Relaxed surfaces of Ta2Se (P4/nmm)

Miller indices refer to the conventional cell with roughly a = 3.4 Å, c = 9.8 Å. A slab's termination, or an adsorbate's site, needn't be the most stable one. Unless it was free, the lattice is the bulk crystal's, which may come from another functional.

A (001) slab (2 Se and 4 Ta atoms), relaxed in RPBE:
6
Lattice="3.3666 0 0 0 3.3666 0 0 0 22.1862" pbc="T T F"
Se 0.842 0.842 7.384
Ta 2.525 2.525 8.663
Ta 0.842 0.842 10.31
Ta 2.525 2.525 11.877
Ta 0.842 0.842 13.523
Se 2.525 2.525 14.802

A (001) slab with N added as an adsorbate (1 N, 8 Se and 16 Ta atoms), relaxed in RPBE with the first 12 atoms held:
25
Lattice="6.7332 0 0 0 6.7332 0 0 0 22.1862" pbc="T T F"
Se 0.842 0.842 6.134
Se 4.208 0.842 6.134
Se 0.842 4.208 6.134
Se 4.208 4.208 6.134
Ta 2.525 2.525 7.413
Ta 5.892 2.525 7.413
Ta 2.525 5.892 7.413
Ta 5.892 5.892 7.413
Ta 0.842 0.842 9.06
Ta 4.208 0.842 9.06
Ta 0.842 4.208 9.06
Ta 4.208 4.208 9.06
Ta 2.542 5.892 10.43
Ta 2.55 2.525 10.678
Ta 5.868 2.525 10.684
Ta 5.864 5.892 10.67
Ta 0.977 0.744 12.274
Ta 0.977 4.306 12.274
Ta 4.051 0.621 12.543
Ta 4.051 4.428 12.543
N 2.389 5.892 12.546
Se 5.858 2.525 13.45
Se 2.487 2.525 13.623
Se 6.114 5.892 13.571
Se 3.902 5.892 14.982

A (001) slab (8 Se and 16 Ta atoms), relaxed in RPBE with the first 12 atoms held:
24
Lattice="6.7332 0 0 0 6.7332 0 0 0 22.1862" pbc="T T F"
Se 0.842 0.842 6.134
Se 4.208 0.842 6.134
Se 0.842 4.208 6.134
Se 4.208 4.208 6.134
Ta 2.525 2.525 7.413
Ta 5.892 2.525 7.413
Ta 2.525 5.892 7.413
Ta 5.892 5.892 7.413
Ta 0.842 0.842 9.06
Ta 4.208 0.842 9.06
Ta 0.842 4.208 9.06
Ta 4.208 4.208 9.06
Ta 2.525 2.525 10.621
Ta 5.892 2.525 10.622
Ta 2.525 5.892 10.621
Ta 5.891 5.892 10.621
Ta 0.841 0.841 12.265
Ta 4.208 0.841 12.265
Ta 0.841 4.208 12.265
Ta 4.208 4.209 12.265
Se 2.524 2.525 13.546
Se 5.892 2.525 13.547
Se 2.524 5.892 13.548
Se 5.891 5.892 13.547

A (001) slab with H added as an adsorbate (1 H, 8 Se and 16 Ta atoms), relaxed in RPBE with the first 12 atoms held:
25
Lattice="6.7332 0 0 0 6.7332 0 0 0 22.1862" pbc="T T F"
Se 0.842 0.842 6.134
Se 4.208 0.842 6.134
Se 0.842 4.208 6.134
Se 4.208 4.208 6.134
Ta 2.525 2.525 7.413
Ta 5.892 2.525 7.413
Ta 2.525 5.892 7.413
Ta 5.892 5.892 7.413
Ta 0.842 0.842 9.06
Ta 4.208 0.842 9.06
Ta 0.842 4.208 9.06
Ta 4.208 4.208 9.06
Ta 2.516 2.516 10.63
Ta 5.901 2.516 10.63
Ta 2.516 5.901 10.63
Ta 5.901 5.901 10.63
Ta 4.208 4.208 12.214
Ta 4.208 0.842 12.286
Ta 0.842 4.208 12.286
Ta 0.842 0.842 12.466
Se 2.559 2.559 13.55
Se 5.858 2.559 13.55
Se 2.559 5.858 13.55
Se 5.858 5.858 13.55
H 0.842 0.842 14.279

A (001) slab with H added as an adsorbate (1 H, 8 Se and 16 Ta atoms), relaxed in RPBE with the first 12 atoms held:
25
Lattice="6.7332 0 0 0 6.7332 0 0 0 22.1862" pbc="T T F"
Se 0.842 0.842 6.134
Se 4.208 0.842 6.134
Se 0.842 4.208 6.134
Se 4.208 4.208 6.134
Ta 2.525 2.525 7.413
Ta 5.892 2.525 7.413
Ta 2.525 5.892 7.413
Ta 5.892 5.892 7.413
Ta 0.842 0.842 9.06
Ta 4.208 0.842 9.06
Ta 0.842 4.208 9.06
Ta 4.208 4.208 9.06
Ta 2.586 2.525 10.624
Ta 5.831 2.525 10.624
Ta 2.524 5.892 10.644
Ta 5.893 5.892 10.644
H 0.842 2.525 11.387
Ta 0.842 0.819 12.321
Ta 4.208 0.84 12.298
Ta 0.842 4.231 12.321
Ta 4.208 4.21 12.298
Se 2.545 2.525 13.619
Se 5.871 2.525 13.619
Se 2.53 5.892 13.593
Se 5.887 5.892 13.593
